Relaxed crystal structures

C (P63/mmc), relaxed in r2SCAN+D4:
{"group": "P6_3/mmc", "cell": {"a": 2.453, "c": 6.752}, "sites": [["C", "2b", 0, 0, 0.25], ["C", "2c", "1/3", "2/3", 0.25]]}

Sc2C (R-3m), relaxed in r2SCAN+D4:
{"group": "R-3m", "cell": {"a": 3.325, "c": 16.51}, "sites": [["C", "3a", 0, 0, 0], ["Sc", "6c", 0, 0, 0.259]]}

Lu2C (R-3m), relaxed in r2SCAN+D4:
{"group": "R-3m", "cell": {"a": 3.486, "c": 17.445}, "sites": [["C", "3a", 0, 0, 0], ["Lu", "6c", 0, 0, 0.2587]]}

Lu3C (P-3m1), relaxed in r2SCAN+D4:
{"group": "P-3m1", "cell": {"a": 3.487, "c": 17.304}, "sites": [["Lu", "2d", "1/3", "2/3", 0.0922], ["Lu", "2c", 0, 0, 0.2426], ["Lu", "2d", "1/3", "2/3", 0.5796], ["C", "2d", "1/3", "2/3", 0.832]]}

Lu3C (P-3m1), relaxed in LDA:
{"group": "P-3m1", "cell": {"a": 3.372, "c": 17.087}, "sites": [["Lu", "2d", "1/3", "2/3", 0.0931], ["Lu", "2c", 0, 0, 0.2449], ["Lu", "2d", "1/3", "2/3", 0.5775], ["C", "2d", "1/3", "2/3", 0.8315]]}

Lu4GeC2 (R-3m), relaxed in r2SCAN+D4:
{"group": "R-3m", "cell": {"a": 3.5, "c": 38.42}, "sites": [["Ge", "3b", 0, 0, 0.5], ["Lu", "6c", 0, 0, 0.3765], ["Lu", "6c", 0, 0, 0.1105], ["C", "6c", 0, 0, 0.2587]]}

Lu2YC (P-3m1), relaxed in r2SCAN+D4:
{"group": "P-3m1", "cell": {"a": 3.509, "c": 17.606}, "sites": [["Lu", "2d", "1/3", "2/3", 0.0898], ["Lu", "2c", 0, 0, 0.2372], ["Y", "2d", "1/3", "2/3", 0.5834], ["C", "2d", "1/3", "2/3", 0.8351]]}

Lu2YC (P3m1), relaxed in r2SCAN+D4:
{"group": "P3m1", "cell": {"a": 3.518, "c": 17.591}, "sites": [["Lu", "1b", "1/3", "2/3", 0.0912], ["C", "1c", "2/3", "1/3", 0.1647], ["Lu", "1a", 0, 0, 0.2382], ["Y", "1c", "2/3", "1/3", 0.4155], ["Y", "1a", 0, 0, 0.5816], ["Lu", "1b", "1/3", "2/3", 0.7617], ["C", "1a", 0, 0, 0.8322], ["Lu", "1c", "2/3", "1/3", 0.9089]]}

Lu2YC (R-3m), relaxed in r2SCAN+D4:
{"group": "R-3m", "cell": {"a": 3.52, "c": 52.486}, "sites": [["Lu", "6c", 0, 0, 0.3635], ["Lu", "6c", 0, 0, 0.0795], ["Y", "6c", 0, 0, 0.1945], ["C", "6c", 0, 0, 0.2781]]}

Lu2YC (Immm), relaxed in r2SCAN+D4:
{"group": "Immm", "cell": {"a": 3.504, "b": 10.775, "c": 5.02}, "sites": [["C", "2a", 0, 0, 0], ["Y", "2c", 0.5, 0.5, 0], ["Lu", "4h", 0, 0.3485, 0.5]]}

Lu2YC (Immm), no spin, relaxed in r2SCAN+D4:
{"group": "Immm", "cell": {"a": 3.477, "b": 10.799, "c": 5.009}, "sites": [["C", "2a", 0, 0, 0], ["Y", "2c", 0.5, 0.5, 0], ["Lu", "4h", 0, 0.3481, 0.5]]}

Lu2YC (P63mc), relaxed in r2SCAN+D4:
{"group": "P6_3mc", "cell": {"a": 3.514, "c": 35.113}, "sites": [["Lu", "2b", "1/3", "2/3", 0.045], ["C", "2a", 0, 0, 0.0824], ["Lu", "2b", "1/3", "2/3", 0.6188], ["Y", "2a", 0, 0, 0.2078], ["Y", "2b", "1/3", "2/3", 0.791], ["Lu", "2b", "1/3", "2/3", 0.3807], ["C", "2b", "1/3", "2/3", 0.9171], ["Lu", "2a", 0, 0, 0.4545]]}
